Relaxed crystal structures

LiCdVF6 (P-31c), relaxed in r2SCAN+U:
{"group": "P-31c", "cell": {"a": 5.13, "c": 9.552}, "sites": [["Cd", "2b", 0, 0, 0], ["Li", "2c", "1/3", "2/3", 0.25], ["V", "2d", "2/3", "1/3", 0.25], ["F", "12i", 0.3585, 0.0102, 0.1379]]}

Na3VF6 (P21/c), relaxed in r2SCAN+U:
{"group": "P2_1/n", "cell": {"a": 5.471, "b": 5.72, "c": 7.893, "beta": 90.79}, "sites": [["V", "2a", 0, 0, 0], ["Na", "2d", 0, 0, 0.5], ["Na", "4e", 0.5179, 0.9381, 0.2444], ["F", "4e", 0.1228, 0.059, 0.2289], ["F", "4e", 0.7111, 0.1784, 0.0547], ["F", "4e", 0.1693, 0.2814, 0.9252]]}

Ag3VF6 (C2/m), relaxed in r2SCAN+U:
{"group": "C2/m", "cell": {"a": 5.641, "b": 9.864, "c": 5.468, "beta": 102.97}, "sites": [["V", "2a", 0, 0, 0], ["Ag", "2d", 0, 0.5, 0.5], ["Ag", "4h", 0, 0.2087, 0.5], ["F", "4i", 0.8156, 0, 0.2624], ["F", "8j", 0.2115, 0.1374, 0.1924]]}

Ag6V2F9 (C2/c), relaxed in r2SCAN+U:
{"group": "C2/c", "cell": {"a": 8.866, "b": 5.143, "c": 20.927, "beta": 90.5}, "sites": [["Ag", "8f", 0.0062, 0.1683, 0.0538], ["Ag", "8f", 0.1627, 0.3278, 0.553], ["Ag", "8f", 0.1657, 0.3408, 0.9467], ["V", "8f", 0.1688, 0.008, 0.3027], ["F", "4e", 0, 0.1211, 0.25], ["F", "8f", 0.0233, 0.1494, 0.8585], ["F", "8f", 0.1616, 0.3053, 0.3625], ["F", "8f", 0.1819, 0.3675, 0.1409], ["F", "8f", 0.1918, 0.3104, 0.7494]]}

Ag6V2F9 (C2/c), relaxed in r2SCAN:
{"group": "C2/c", "cell": {"a": 8.822, "b": 5.125, "c": 21.144, "beta": 90.81}, "sites": [["Ag", "8f", 0.0053, 0.1668, 0.053], ["Ag", "8f", 0.165, 0.3293, 0.5521], ["Ag", "8f", 0.165, 0.3389, 0.9473], ["V", "8f", 0.1694, 0.0107, 0.3027], ["F", "4e", 0, 0.1227, 0.25], ["F", "8f", 0.0277, 0.1515, 0.8549], ["F", "8f", 0.1591, 0.3038, 0.3598], ["F", "8f", 0.1794, 0.3762, 0.1435], ["F", "8f", 0.1962, 0.2983, 0.7484]]}

Cs3V2F9 (Ama2), relaxed in r2SCAN+U:
{"group": "Ama2", "cell": {"a": 15.816, "b": 11.009, "c": 6.386}, "sites": [["Cs", "4b", 0.25, 0.0016, 0], ["Cs", "8c", 0.0759, 0.1669, 0.4933], ["V", "8c", 0.1621, 0.3343, 0.9967], ["F", "4b", 0.25, 0.2637, 0.1991], ["F", "4b", 0.25, 0.2671, 0.7962], ["F", "4b", 0.25, 0.4711, 0.9921], ["F", "8c", 0.0973, 0.1918, 0.9958], ["F", "8c", 0.0974, 0.405, 0.7834], ["F", "8c", 0.1044, 0.4086, 0.2181]]}

Ag6V2F9 (P1), relaxed in r2SCAN+U:
{"group": "P1", "cell": {"a": 5.139, "b": 5.139, "c": 20.675, "alpha": 89.88, "beta": 89.95, "gamma": 60.35}, "sites": [["Ag", "1a", 0, 0, 0], ["Ag", "1a", 0.0004, 0.994, 0.3868], ["Ag", "1a", 0.0089, 0.3336, 0.1077], ["Ag", "1a", 0.0105, 0.6635, 0.2783], ["Ag", "1a", 0.3426, 0.3417, 0.3862], ["Ag", "1a", 0.3432, 0.6659, 0.1075], ["Ag", "1a", 0.3453, 0.9948, 0.28], ["Ag", "1a", 0.3473, 0.3408, 0.9996], ["Ag", "1a", 0.6757, 0.0003, 0.1077], ["Ag", "1a", 0.6778, 0.3289, 0.2782], ["Ag", "1a", 0.6849, 0.6561, 0.3867], ["Ag", "1a", 0.6863, 0.6563, 0.9997], ["V", "1a", 0.0019, 0.6743, 0.6391], ["V", "1a", 0.335, 0.0011, 0.8543], ["V", "1a", 0.3394, 0.0082, 0.5318], ["V", "1a", 0.6681, 0.3395, 0.7469], ["F", "1a", 0.0132, 0.0539, 0.7998], ["F", "1a", 0.0127, 0.9977, 0.1932], ["F", "1a", 0.0352, 0.2953, 0.4711], ["F", "1a", 0.0487, 0.3053, 0.9146], ["F", "1a", 0.0618, 0.9464, 0.5846], ["F", "1a", 0.2867, 0.3301, 0.5863], ["F", "1a", 0.323, 0.6237, 0.6939], ["F", "1a", 0.3225, 0.714, 0.9107], ["F", "1a", 0.3425, 0.3297, 0.1933], ["F", "1a", 0.3537, 0.7039, 0.4751], ["F", "1a", 0.397, 0.2784, 0.8012], ["F", "1a", 0.6236, 0.6633, 0.7995], ["F", "1a", 0.6272, 0.0204, 0.4755], ["F", "1a", 0.6391, 0.9869, 0.911], ["F", "1a", 0.6756, 0.6663, 0.1932], ["F", "1a", 0.6772, 0.7188, 0.5866], ["F", "1a", 0.7188, 0.0189, 0.692], ["F", "1a", 0.9432, 0.3985, 0.6931]]}

Ag6V2F9 (P-1), relaxed in r2SCAN+U:
{"group": "P-1", "cell": {"a": 5.123, "b": 5.145, "c": 20.902, "alpha": 89.74, "beta": 89.81, "gamma": 60.34}, "sites": [["Ag", "2i", 0.0017, 0.6761, 0.2499], ["Ag", "2i", 0.0057, 0.6511, 0.643], ["Ag", "2i", 0.3183, 0.0151, 0.2502], ["Ag", "2i", 0.3384, 0.6601, 0.3567], ["Ag", "2i", 0.3381, 0.6711, 0.7497], ["Ag", "2i", 0.3455, 0.9959, 0.6431], ["V", "1a", 0, 0, 0], ["V", "1b", 0, 0, 0.5], ["V", "2i", 0.3369, 0.3346, 0.8937], ["F", "2i", 0.0047, 0.294, 0.5562], ["F", "2i", 0.0324, 0.6244, 0.8339], ["F", "2i", 0.0563, 0.2735, 0.9458], ["F", "2i", 0.2847, 0.6546, 0.9477], ["F", "2i", 0.2961, 0.7019, 0.556], ["F", "2i", 0.2993, 0.9988, 0.4403], ["F", "2i", 0.324, 0.9559, 0.0522], ["F", "2i", 0.348, 0.0326, 0.8377], ["F", "2i", 0.3739, 0.6546, 0.1623]]}
